Relaxed structures from a DFT study of As on Si's site at the stacking fault on (001) in TiSi2 (Fddd)

They can include metastable forms and reference structures, such as a clean host or a free molecule. Learned potentials proposed many of the starting structures, and made any amorphous part.

A guest at one site (AsSi71Ti36), relaxed in r2SCAN:
108
Lattice="7.1151 4.1322 0 -7.1573 4.1322 0 -1.1788 -2.0661 25.6527" pbc="T T T"
Si 1.162 0.674 1.022
Ti -1.197 2.067 1.024
Ti 3.56 2.067 1.024
Si -3.559 3.456 1.022
Si 1.199 3.456 1.021
Si 5.956 3.456 1.021
Si -1.238 4.806 1.021
Si 3.519 4.806 1.022
Ti 1.161 6.199 1.024
Ti -0.022 4.128 3.149
Ti 4.736 4.129 3.15
Si 0.018 1.388 3.153
Si -2.415 2.739 3.154
Si 2.342 2.739 3.154
Ti -4.779 4.129 3.15
Si -2.381 5.521 3.153
Si 2.375 5.521 3.154
Si -0.058 6.871 3.153
Ti 0.004 -0.002 5.283
Si -2.359 1.385 5.28
Si 2.4 1.385 5.28
Si -4.795 2.738 5.28
Si -0.035 2.738 5.278
Si 4.719 2.739 5.278
Ti -2.396 4.131 5.282
Ti 2.362 4.13 5.282
Si 0 5.517 5.278
Si -1.229 0.67 7.413
Ti -3.578 2.06 7.398
Ti 1.18 2.059 7.398
Si -1.167 3.448 7.408
Si -5.922 3.453 7.417
Si 3.592 3.453 7.414
Si -3.628 4.801 7.415
Si 1.13 4.803 7.412
Ti -1.219 6.193 7.393
Si 1.211 3.437 9.548
Si 5.968 3.435 9.546
Si -1.233 4.807 9.529
Si 1.158 0.683 9.557
Ti -1.191 2.062 9.562
Ti 3.562 2.062 9.563
Si -3.547 3.434 9.556
Si 3.514 4.817 9.553
Ti 1.166 6.193 9.565
Si -2.331 5.471 11.646
Si 0.024 1.328 11.708
Si -2.4 2.793 11.693
Si 2.339 2.832 11.696
Ti -4.772 4.127 11.697
Ti -0.015 4.131 11.675
Ti 4.742 4.119 11.681
Si 2.382 5.459 11.711
Si -0.057 6.936 11.697
Si -1.22 0.738 13.857
Ti -3.583 2.102 13.886
Ti 1.19 2.06 13.891
Si -6.01 3.34 13.864
Si -1.13 3.348 13.86
Si 3.568 3.474 13.862
As -3.626 4.871 13.864
Si 1.137 4.867 13.859
Ti -1.244 6.192 13.878
Ti -0.009 0.005 16.006
Si -2.361 1.38 16.01
Si -4.836 2.743 16.026
Si -0.057 2.758 16.022
Si 4.703 2.779 16.022
Ti -2.41 4.132 15.988
Ti 2.345 4.13 16.007
Si -0.002 5.514 16.009
Si 2.359 1.414 16.077
Si -2.37 5.529 18.149
Ti -2.378 0.007 18.172
Si -4.725 1.396 18.157
Si 0.026 1.393 18.156
Si -7.193 2.742 18.154
Si -2.437 2.745 18.152
Si 2.327 2.763 18.177
Ti -4.779 4.134 18.172
Ti -0.023 4.14 18.17
Si -1.16 -0.672 20.288
Si -3.598 0.68 20.292
Si 1.16 0.68 20.29
Ti -5.961 2.067 20.287
Ti -1.204 2.068 20.285
Ti 3.556 2.067 20.289
Si -3.561 3.46 20.29
Si 1.189 3.462 20.293
Si -1.243 4.813 20.288
Si -1.217 0.677 22.415
Ti -3.577 2.07 22.419
Ti 1.18 2.069 22.418
Si -5.941 3.459 22.415
Si -1.183 3.459 22.415
Si 3.574 3.459 22.416
Si -3.618 4.809 22.417
Si 1.141 4.811 22.418
Ti -1.219 6.201 22.418
Ti -0.002 -0.001 24.544
Si -2.36 1.392 24.547
Si 2.397 1.392 24.547
Si -4.797 2.742 24.547
Si -0.04 2.741 24.547
Si 4.718 2.741 24.547
Ti -2.402 4.131 24.544
Ti 2.356 4.131 24.545
Si -0.004 5.524 24.547

A guest at one site (AsSi71Ti36), relaxed in r2SCAN:
108
Lattice="7.1151 4.1322 0 -7.1573 4.1322 0 -1.1788 -2.0661 25.6527" pbc="T T T"
Si 1.159 0.675 1.023
Ti -1.2 2.068 1.026
Ti 3.558 2.068 1.026
Si -3.562 3.457 1.023
Si 1.196 3.457 1.023
Si 5.954 3.458 1.024
Si -1.241 4.807 1.023
Si 3.516 4.807 1.023
Ti 1.158 6.2 1.026
Si 0.015 1.39 3.155
Si -2.418 2.739 3.155
Si 2.339 2.739 3.155
Ti -4.782 4.129 3.151
Ti -0.025 4.129 3.151
Ti 4.733 4.129 3.151
Si -2.385 5.522 3.155
Si 2.373 5.522 3.155
Si -0.061 6.871 3.155
Ti 0.001 -0.001 5.284
Si -2.361 1.386 5.281
Si 2.397 1.385 5.281
Si -4.798 2.739 5.281
Si -0.04 2.739 5.281
Si 4.717 2.739 5.281
Ti -2.399 4.131 5.284
Ti 2.358 4.131 5.284
Si -0.003 5.518 5.282
Si -1.231 0.67 7.415
Ti -3.581 2.06 7.399
Ti 1.177 2.061 7.399
Si -5.926 3.454 7.416
Si -1.169 3.451 7.414
Si 3.589 3.455 7.415
Si -3.631 4.802 7.416
Si 1.126 4.802 7.417
Ti -1.223 6.193 7.399
Si 5.968 3.438 9.55
Si -1.24 4.813 9.549
Si 1.154 0.686 9.553
Ti -1.193 2.062 9.565
Ti 3.561 2.064 9.562
Si -3.548 3.435 9.552
Si 1.212 3.435 9.554
Si 3.512 4.818 9.554
Ti 1.163 6.194 9.564
Si 0.024 1.325 11.708
Si -2.412 2.792 11.7
Si 2.344 2.8 11.707
Ti -4.777 4.124 11.678
Ti -0.014 4.127 11.681
Ti 4.742 4.128 11.679
Si -2.364 5.475 11.683
Si 2.378 5.457 11.705
Si -0.055 6.934 11.701
Si -5.945 3.367 13.846
Si -1.189 3.393 13.848
Si 3.587 3.405 13.849
Si -3.565 4.852 13.789
Si -1.211 0.732 13.858
Ti -3.575 2.07 13.878
Ti 1.179 2.066 13.899
Si 1.146 4.866 13.86
Ti -1.221 6.195 13.877
Ti 0.025 0.017 15.999
Si -2.35 1.378 16.011
As 2.416 1.375 16.008
Si -4.824 2.676 16.009
Si -0.121 2.791 16.011
Si 4.767 2.797 16.008
Ti -2.419 4.141 15.993
Ti 2.354 4.112 16.008
Si 0.007 5.51 16.009
Si -7.195 2.747 18.148
Ti -2.384 0.003 18.169
Si -4.721 1.394 18.16
Si 0.017 1.405 18.163
Si -2.436 2.748 18.15
Si 2.309 2.796 18.215
Ti -4.781 4.136 18.156
Ti -0.018 4.143 18.175
Si -2.339 5.539 18.161
Si -1.161 -0.67 20.289
Si -3.597 0.68 20.292
Si 1.157 0.679 20.287
Ti -5.963 2.07 20.285
Ti -1.207 2.069 20.289
Ti 3.555 2.065 20.288
Si -3.563 3.464 20.287
Si 1.176 3.468 20.314
Si -1.245 4.81 20.294
Si -1.221 0.677 22.416
Ti -3.58 2.071 22.418
Ti 1.177 2.068 22.423
Si -5.943 3.461 22.415
Si -1.185 3.459 22.42
Si 3.57 3.458 22.417
Si -3.621 4.81 22.418
Si 1.139 4.817 22.421
Ti -1.222 6.202 22.42
Ti -0.004 0 24.545
Si -2.363 1.393 24.548
Si -4.8 2.742 24.548
Si -0.043 2.742 24.55
Si 4.715 2.743 24.549
Ti -2.405 4.132 24.546
Ti 2.354 4.132 24.545
Si 2.395 1.393 24.55
Si -0.008 5.526 24.551

A guest at one site (AsSi71Ti36), relaxed in r2SCAN:
108
Lattice="7.1151 4.1322 0 -7.1573 4.1322 0 -1.1788 -2.0661 25.6527" pbc="T T T"
Si 1.16 0.677 1.026
Ti -1.198 2.07 1.027
Ti 3.56 2.07 1.026
Si -3.559 3.459 1.024
Si 1.198 3.46 1.025
Si 5.955 3.46 1.024
Si -1.239 4.812 1.026
Si 3.518 4.81 1.024
Ti 1.16 6.202 1.028
Si 0.017 1.391 3.157
Si -2.416 2.741 3.156
Si 2.341 2.741 3.157
Ti -4.78 4.131 3.152
Ti -0.023 4.131 3.152
Ti 4.735 4.131 3.152
Si -2.384 5.523 3.156
Si 2.374 5.523 3.156
Si -0.059 6.873 3.157
Ti 0.003 0 5.285
Si -2.359 1.387 5.282
Si 2.399 1.387 5.282
Si -4.796 2.741 5.282
Si -0.038 2.741 5.282
Si 4.719 2.74 5.282
Ti -2.397 4.132 5.285
Ti 2.361 4.132 5.285
Si -0.001 5.519 5.282
Si -1.229 0.67 7.418
Ti -3.579 2.061 7.4
Ti 1.178 2.06 7.4
Si -5.925 3.454 7.417
Si -1.168 3.454 7.417
Si 3.59 3.454 7.417
Si -3.629 4.802 7.417
Si 1.128 4.802 7.417
Ti -1.221 6.193 7.399
Si 1.156 0.686 9.555
Ti -1.193 2.062 9.566
Ti 3.564 2.062 9.564
Si -3.548 3.435 9.553
Si 1.211 3.434 9.552
Si 5.969 3.434 9.554
Si -1.244 4.819 9.553
Si 3.516 4.817 9.553
Ti 1.163 6.195 9.564
Si 0.021 1.325 11.708
Si -2.413 2.798 11.701
Si 2.345 2.794 11.701
Ti -4.775 4.125 11.681
Ti -0.017 4.124 11.676
Ti 4.741 4.125 11.681
Si -2.38 5.458 11.705
Si 2.383 5.463 11.699
Si -0.054 6.929 11.704
Si -1.185 3.395 13.849
Si 1.157 4.864 13.828
Si -1.213 0.734 13.858
Ti -3.575 2.065 13.878
Ti 1.181 2.066 13.883
Si -5.942 3.395 13.86
Si 3.57 3.394 13.851
Si -3.615 4.867 13.854
Ti -1.221 6.201 13.88
Si 0.024 5.456 15.947
Ti -0.001 -0.004 16.015
Si -2.351 1.372 16.009
Si 2.409 1.371 16.011
Si 4.675 2.75 15.998
Si -4.798 2.75 15.997
Si -0.058 2.759 16.001
Ti -2.397 4.132 15.996
Ti 2.351 4.127 15.992
Si -4.656 1.366 18.149
Si 0.04 1.475 18.149
Si -2.435 2.743 18.148
Si -2.428 5.493 18.149
Ti -2.363 -0.004 18.173
As -7.206 2.735 18.154
Si 2.324 2.74 18.15
Ti -4.809 4.119 18.168
Ti -0.02 4.154 18.162
Si -3.604 0.675 20.296
Si 1.157 0.699 20.299
Ti -5.96 2.07 20.271
Ti -1.209 2.068 20.292
Ti 3.557 2.072 20.287
Si -3.562 3.467 20.283
Si 1.194 3.466 20.285
Si -1.266 4.792 20.298
Si -1.203 -0.63 20.35
Si -1.214 0.701 22.443
Ti -3.578 2.075 22.418
Ti 1.181 2.076 22.423
Si -5.938 3.464 22.414
Si -1.179 3.463 22.422
Si 3.574 3.46 22.42
Si -3.62 4.811 22.417
Si 1.137 4.815 22.415
Ti -1.219 6.202 22.422
Ti 0 0.002 24.55
Si 2.398 1.396 24.549
Si -4.799 2.745 24.548
Ti -2.402 4.135 24.546
Ti 2.355 4.136 24.545
Si -2.368 1.398 24.555
Si -0.038 2.745 24.553
Si 4.719 2.745 24.55
Si -0.003 5.529 24.551

A guest at one site (AsSi71Ti36), relaxed in r2SCAN:
108
Lattice="7.1151 4.1322 0 -7.1573 4.1322 0 -1.1788 -2.0661 25.6527" pbc="T T T"
Si 1.157 0.677 1.026
Ti -1.198 2.073 1.03
Ti 3.559 2.068 1.03
Si -3.557 3.46 1.03
Si 1.197 3.457 1.029
Si 5.956 3.46 1.023
Si -1.244 4.812 1.023
Ti 1.157 6.205 1.026
Si 3.52 4.831 1.05
Si 0.017 1.393 3.158
Si -2.416 2.742 3.162
Si 2.342 2.743 3.159
Ti -4.781 4.133 3.154
Ti -0.025 4.133 3.152
Ti 4.736 4.132 3.157
Si -2.383 5.526 3.16
Si 2.367 5.528 3.163
Si -0.061 6.875 3.157
Ti 0.002 0.002 5.287
Si -2.36 1.388 5.286
Si 2.397 1.388 5.285
Si -4.797 2.745 5.287
Si -0.04 2.743 5.284
Si 4.717 2.742 5.286
Ti -2.398 4.134 5.289
Ti 2.359 4.134 5.287
Si -0.002 5.52 5.284
Si -1.23 0.671 7.421
Ti -3.58 2.063 7.403
Ti 1.177 2.063 7.402
Si -5.927 3.457 7.42
Si -1.169 3.457 7.42
Si 3.588 3.457 7.42
Si -3.631 4.804 7.421
Si 1.127 4.804 7.42
Ti -1.223 6.195 7.402
Si 1.155 0.688 9.557
Ti -1.195 2.065 9.568
Ti 3.563 2.065 9.568
Si -3.548 3.436 9.557
Si 1.21 3.436 9.556
Si 5.967 3.436 9.556
Si -1.245 4.82 9.557
Si 3.513 4.821 9.558
Ti 1.163 6.197 9.568
Si 0.02 1.329 11.708
Si -2.412 2.8 11.706
Si 2.345 2.8 11.706
Ti -4.775 4.128 11.682
Ti -0.018 4.128 11.683
Ti 4.74 4.128 11.683
Si -2.38 5.462 11.709
Si 2.377 5.461 11.709
Si -0.054 6.932 11.707
Si -1.213 0.736 13.854
Ti -3.578 2.069 13.882
Ti 1.18 2.069 13.881
Si -5.941 3.397 13.857
Si -1.184 3.396 13.857
Si 3.573 3.397 13.858
Si -3.615 4.869 13.854
Si 1.143 4.868 13.856
Ti -1.22 6.201 13.883
Ti -0.001 0 15.997
Si -2.352 1.369 16.002
Si 2.408 1.376 16.006
Si -4.804 2.763 16.007
Si -0.047 2.763 16.004
Si 4.709 2.76 16.009
Ti -2.4 4.135 15.993
Ti 2.357 4.131 15.998
Si 0.008 5.509 16.007
Si -4.726 1.395 18.142
Si 0.035 1.397 18.14
Si -7.187 2.739 18.145
Si -2.409 2.733 18.119
Si 2.33 2.737 18.147
Si -2.365 5.528 18.147
Ti -2.373 0 18.165
Ti -4.776 4.137 18.162
Ti -0.013 4.134 18.161
Si -3.542 3.4 20.22
Si -1.155 -0.681 20.287
Si -3.605 0.678 20.274
Si 1.128 0.667 20.272
Ti -5.954 2.065 20.279
Ti -1.205 2.06 20.275
Ti 3.558 2.063 20.296
Si 1.202 3.452 20.285
Si -1.226 4.801 20.272
Si -1.221 0.672 22.414
Ti -3.577 2.085 22.411
Ti 1.195 2.061 22.423
Si -5.997 3.426 22.412
Si -1.11 3.429 22.413
Si 3.585 3.536 22.412
As -3.636 4.798 22.413
Si 1.135 4.808 22.412
Ti -1.249 6.183 22.417
Ti -0.001 0.004 24.547
Si -2.364 1.398 24.546
Ti -2.404 4.135 24.53
Si -0.006 5.531 24.545
Si 2.355 1.435 24.611
Si -4.823 2.721 24.558
Si -0.045 2.736 24.557
Si 4.714 2.759 24.559
Ti 2.349 4.132 24.55

A guest at one site (AsSi71Ti36), relaxed in r2SCAN:
108
Lattice="7.1151 4.1322 0 -7.1573 4.1322 0 -1.1788 -2.0661 25.6527" pbc="T T T"
Si 1.156 0.681 1.02
Ti -1.203 2.069 1.028
Ti 3.558 2.07 1.012
Si -3.553 3.459 1.033
Si 1.185 3.468 1.035
Si 5.986 3.47 1.035
Si -1.243 4.812 1.022
Ti 1.162 6.206 1.032
Si 3.501 4.865 1.087
Si 0.016 1.393 3.159
Si -2.416 2.74 3.162
Si 2.337 2.74 3.156
Ti -4.784 4.133 3.152
Ti -0.029 4.132 3.156
Ti 4.734 4.129 3.156
Si -2.386 5.528 3.157
Si 2.352 5.532 3.184
Si -0.064 6.87 3.163
Ti -0.001 0.001 5.288
Si -2.364 1.386 5.286
Si 2.395 1.388 5.285
Si -4.799 2.749 5.291
Si -0.044 2.741 5.286
Si 4.714 2.742 5.287
Ti -2.401 4.134 5.287
Ti 2.356 4.131 5.292
Si -0.005 5.519 5.29
Si -1.233 0.671 7.422
Ti -3.583 2.062 7.403
Ti 1.174 2.062 7.403
Si -5.932 3.457 7.423
Si -1.172 3.457 7.421
Si 3.586 3.456 7.423
Si -3.633 4.803 7.421
Si 1.124 4.803 7.423
Ti -1.226 6.194 7.404
Si 1.152 0.688 9.558
Ti -1.198 2.064 9.569
Ti 3.56 2.064 9.569
Si -3.551 3.435 9.557
Si 1.207 3.435 9.558
Si 5.964 3.436 9.558
Si -1.247 4.82 9.559
Si 3.51 4.821 9.559
Ti 1.159 6.196 9.569
Si 0.017 1.328 11.71
Si -2.414 2.8 11.708
Si 2.343 2.799 11.707
Ti -4.778 4.127 11.683
Ti -0.02 4.127 11.684
Ti 4.737 4.128 11.684
Si -2.383 5.461 11.71
Si 2.374 5.46 11.71
Si -0.057 6.932 11.708
Si -1.217 0.736 13.857
Ti -3.581 2.069 13.883
Ti 1.177 2.069 13.883
Si -5.944 3.397 13.859
Si -1.187 3.397 13.859
Si 3.571 3.397 13.859
Si -3.618 4.868 13.856
Si 1.139 4.868 13.857
Ti -1.223 6.201 13.884
Ti -0.004 0 15.998
Si -2.354 1.374 16.006
Si 2.404 1.376 16.006
Si -4.808 2.761 16.008
Si -0.051 2.761 16.009
Si 4.707 2.761 16.009
Ti -2.404 4.133 15.998
Ti 2.354 4.132 15.997
Si 0.004 5.508 16.009
Si -4.727 1.394 18.141
Si 0.032 1.393 18.147
Si -7.189 2.739 18.146
Si -2.424 2.737 18.14
Si 2.326 2.739 18.144
Si -2.371 5.525 18.145
Ti -2.376 0.002 18.164
Ti -4.779 4.135 18.16
Ti -0.018 4.133 18.166
Si -1.157 -0.676 20.281
Si -3.601 0.677 20.277
Si 1.159 0.677 20.284
Ti -5.959 2.06 20.277
Ti -1.199 2.062 20.281
Ti 3.556 2.067 20.277
Si -3.562 3.434 20.256
Si 1.202 3.453 20.284
Si -1.239 4.813 20.279
Si -3.573 4.766 22.347
Si -1.213 0.669 22.414
Ti -3.569 2.068 22.409
Ti 1.183 2.066 22.43
Si -5.937 3.442 22.399
Si -1.177 3.465 22.402
Si 3.601 3.48 22.4
Si 1.145 4.803 22.412
Ti -1.219 6.197 22.413
Ti 0.029 0.017 24.543
Si -2.355 1.393 24.547
As 2.416 1.403 24.546
Si -4.807 2.664 24.546
Si -0.111 2.771 24.545
Si 4.775 2.775 24.546
Ti -2.416 4.14 24.537
Ti 2.357 4.115 24.549
Si 0.001 5.528 24.545
